Relaxed surfaces of Ru2Rh7Ni7Mg8In8 (P-4m2)

Miller indices refer to the conventional cell with roughly a = 8.8 Å, c = 6.2 Å. A slab's termination, or an adsorbate's site, needn't be the most stable one. Unless it was free, the lattice is the bulk crystal's, which may come from another functional.

A (100) slab (8 In, 8 Mg, 7 Ni, 7 Rh and 2 Ru atoms), relaxed in RPBE with the first 16 atoms held:
32
Lattice="6.4801 0 0 0 8.8984 0 0 0 21.1219" pbc="T T F"
Mg 1.624 0 9.436
In 4.865 0 9.447
Ni 0 2.237 9.423
Rh 3.24 2.253 9.407
Mg 1.62 4.449 9.436
In 4.862 4.449 9.433
Rh 3.24 6.646 9.407
Ni 0 6.662 9.423
Ru 0 0 11.659
Ru 3.24 0 11.659
In 1.615 2.212 11.659
Mg 4.856 2.223 11.659
Rh 0.004 4.449 11.659
Ni 3.233 4.449 11.659
In 1.615 6.686 11.659
Mg 4.856 6.676 11.659
In 1.651 2.218 7.038
In 1.651 6.681 7.038
Mg 4.887 2.222 7.115
Mg 4.887 6.677 7.115
Rh 0.071 0 7.34
Rh 0.076 4.449 7.344
Ni 3.164 0 7.395
Ni 3.154 4.449 7.398
Ni 6.398 2.226 13.686
Ni 6.398 6.673 13.686
Rh 3.308 2.275 13.783
Rh 3.308 6.623 13.783
Mg 1.651 0 13.969
In 4.872 0 13.983
Mg 1.633 4.449 13.97
In 4.906 4.449 14.052

A (100) slab (8 In, 8 Mg, 7 Ni, 7 Rh and 2 Ru atoms), relaxed in RPBE with the first 16 atoms held:
32
Lattice="6.4801 0 0 0 8.8984 0 0 0 21.1219" pbc="T T F"
In 1.651 2.218 5.788
In 1.651 6.681 5.788
Mg 4.887 2.222 5.865
Mg 4.887 6.677 5.865
Rh 0.071 0 6.09
Ni 3.164 0 6.145
Rh 0.076 4.449 6.094
Ni 3.154 4.449 6.148
Mg 1.624 0 8.186
In 4.865 0 8.197
Ni 0 2.237 8.173
Rh 3.24 2.253 8.157
Mg 1.62 4.449 8.186
In 4.862 4.449 8.183
Rh 3.24 6.646 8.157
Ni 0 6.662 8.173
Mg 4.832 2.239 10.315
Mg 4.832 6.659 10.315
In 1.618 2.215 10.364
Ni 3.232 4.449 10.434
In 1.618 6.683 10.364
Ru 3.252 0 10.456
Ru 6.461 0 10.525
Rh 0 4.449 10.454
Ni 6.37 2.213 12.367
Ni 6.37 6.685 12.367
Rh 3.315 2.279 12.488
Rh 3.315 6.619 12.488
Mg 1.657 0 12.749
Mg 1.632 4.449 12.717
In 4.846 0 12.787
In 4.9 4.449 12.801

A (100) slab (8 In, 8 Mg, 7 Ni, 7 Rh and 2 Ru atoms), relaxed in RPBE with the first 16 atoms held:
32
Lattice="6.4801 0 0 0 8.8984 0 0 0 21.1219" pbc="T T F"
In 4.906 4.449 5.82
Mg 1.651 0 5.903
In 4.872 0 5.889
Mg 1.633 4.449 5.902
Rh 3.308 2.275 6.089
Rh 3.308 6.623 6.089
Ni 6.398 2.226 6.185
Ni 6.398 6.673 6.185
Ru 0 0 8.213
Ru 3.24 0 8.213
In 1.615 2.212 8.213
Mg 4.856 2.223 8.213
Rh 0.004 4.449 8.213
Ni 3.233 4.449 8.213
In 1.615 6.686 8.213
Mg 4.856 6.676 8.213
Mg 1.605 4.449 10.35
Mg 1.606 0 10.37
In 4.862 0 10.416
In 4.856 4.449 10.399
Ni 0.009 2.232 10.481
Rh 3.227 2.245 10.529
Ni 0.009 6.666 10.481
Rh 3.227 6.653 10.529
Ni 3.118 0 12.445
Ni 3.122 4.449 12.424
Rh 0.089 0 12.504
Rh 0.088 4.449 12.478
Mg 4.895 2.223 12.762
Mg 4.895 6.675 12.762
In 1.64 2.222 12.855
In 1.64 6.676 12.855

A (100) slab with N added as an adsorbate (8 In, 8 Mg, 1 N, 7 Ni, 7 Rh and 2 Ru atoms), relaxed in RPBE with the first 16 atoms held:
33
Lattice="6.4801 0 0 0 8.8984 0 0 0 21.1219" pbc="T T F"
In 4.906 4.449 5.82
Mg 1.651 0 5.903
In 4.872 0 5.889
Mg 1.633 4.449 5.902
Rh 3.308 2.275 6.089
Rh 3.308 6.623 6.089
Ni 6.398 2.226 6.185
Ni 6.398 6.673 6.185
Ru 0 0 8.213
Ru 3.24 0 8.213
In 1.615 2.212 8.213
Mg 4.856 2.223 8.213
Rh 0.004 4.449 8.213
Ni 3.233 4.449 8.213
In 1.615 6.686 8.213
Mg 4.856 6.676 8.213
Mg 1.609 0 10.388
In 4.857 0 10.41
Mg 1.616 4.449 10.355
In 4.875 4.449 10.395
Ni 0.018 2.246 10.491
Rh 3.219 2.262 10.502
Rh 3.219 6.637 10.502
Ni 0.018 6.653 10.491
Rh 0.026 0 12.506
Ni 3.195 0 12.456
Ni 3.087 4.449 12.536
Rh 0.178 4.449 12.589
In 1.647 2.157 12.832
Mg 4.862 2.233 12.796
In 1.647 6.741 12.832
Mg 4.862 6.665 12.796
N 4.787 4.449 13.07

A (100) slab with N added as an adsorbate (8 In, 8 Mg, 1 N, 7 Ni, 7 Rh and 2 Ru atoms), relaxed in RPBE with the first 16 atoms held:
33
Lattice="6.4801 0 0 0 8.8984 0 0 0 21.1219" pbc="T T F"
In 1.651 2.218 5.788
In 1.651 6.681 5.788
Mg 4.887 2.222 5.865
Mg 4.887 6.677 5.865
Rh 0.071 0 6.09
Ni 3.164 0 6.145
Rh 0.076 4.449 6.094
Ni 3.154 4.449 6.148
Mg 1.624 0 8.186
In 4.865 0 8.197
Ni 0 2.237 8.173
Rh 3.24 2.253 8.157
Mg 1.62 4.449 8.186
In 4.862 4.449 8.183
Rh 3.24 6.646 8.157
Ni 0 6.662 8.173
Mg 4.859 6.674 10.312
In 1.611 2.232 10.354
Mg 4.826 2.24 10.352
In 1.616 6.687 10.352
Ni 3.236 4.488 10.46
Rh 6.466 4.473 10.455
Ru 3.241 8.88 10.458
Ru 6.469 8.897 10.481
Ni 6.452 2.253 12.396
Rh 3.223 2.293 12.5
Ni 6.354 6.693 12.512
Rh 3.384 6.677 12.569
In 4.866 0.112 12.752
In 4.885 4.399 12.805
Mg 1.601 4.482 12.795
Mg 1.619 8.893 12.776
N 1.551 6.68 13.132

A (100) slab with O added as an adsorbate (8 In, 8 Mg, 7 Ni, 1 O, 7 Rh and 2 Ru atoms), relaxed in RPBE with the first 16 atoms held:
33
Lattice="6.4801 0 0 0 8.8984 0 0 0 21.1219" pbc="T T F"
In 1.651 2.218 5.788
In 1.651 6.681 5.788
Mg 4.887 2.222 5.865
Mg 4.887 6.677 5.865
Rh 0.071 0 6.09
Ni 3.164 0 6.145
Rh 0.076 4.449 6.094
Ni 3.154 4.449 6.148
Mg 1.624 0 8.186
In 4.865 0 8.197
Ni 0 2.237 8.173
Rh 3.24 2.253 8.157
Mg 1.62 4.449 8.186
In 4.862 4.449 8.183
Rh 3.24 6.646 8.157
Ni 0 6.662 8.173
Mg 4.855 2.239 10.276
In 1.595 6.682 10.298
In 1.621 2.205 10.372
Mg 4.821 6.652 10.394
Ru 3.241 0.007 10.476
Ru 6.455 0.006 10.52
Rh 0.009 4.428 10.48
Ni 3.198 4.427 10.47
Ni 0.154 6.629 12.436
Rh 3.552 2.206 12.508
Ni 6.153 2.168 12.482
Rh 3.02 6.58 12.531
Mg 1.616 0.186 12.823
Mg 1.594 4.189 12.845
In 4.858 4.601 12.77
In 4.835 8.649 12.76
O 1.453 2.186 13.271

A (100) slab with O added as an adsorbate (8 In, 8 Mg, 7 Ni, 1 O, 7 Rh and 2 Ru atoms), relaxed in RPBE with the first 16 atoms held:
33
Lattice="6.4801 0 0 0 8.8984 0 0 0 21.1219" pbc="T T F"
In 4.906 4.449 5.82
Mg 1.651 0 5.903
In 4.872 0 5.889
Mg 1.633 4.449 5.902
Rh 3.308 2.275 6.089
Rh 3.308 6.623 6.089
Ni 6.398 2.226 6.185
Ni 6.398 6.673 6.185
Ru 0 0 8.213
Ru 3.24 0 8.213
In 1.615 2.212 8.213
Mg 4.856 2.223 8.213
Rh 0.004 4.449 8.213
Ni 3.233 4.449 8.213
In 1.615 6.686 8.213
Mg 4.856 6.676 8.213
Mg 1.623 0 10.335
In 4.83 4.449 10.338
In 4.869 0 10.412
Mg 1.583 4.449 10.425
Ni 6.447 2.219 10.518
Ni 6.447 6.68 10.518
Rh 3.232 2.236 10.556
Rh 3.232 6.663 10.556
Rh 0.267 0 12.525
Ni 3.353 4.449 12.47
Rh 6.292 4.449 12.528
Ni 2.899 0 12.554
In 1.592 2.389 12.814
In 1.592 6.51 12.814
Mg 4.826 2.009 12.873
Mg 4.826 6.889 12.873
O 4.676 0 13.321
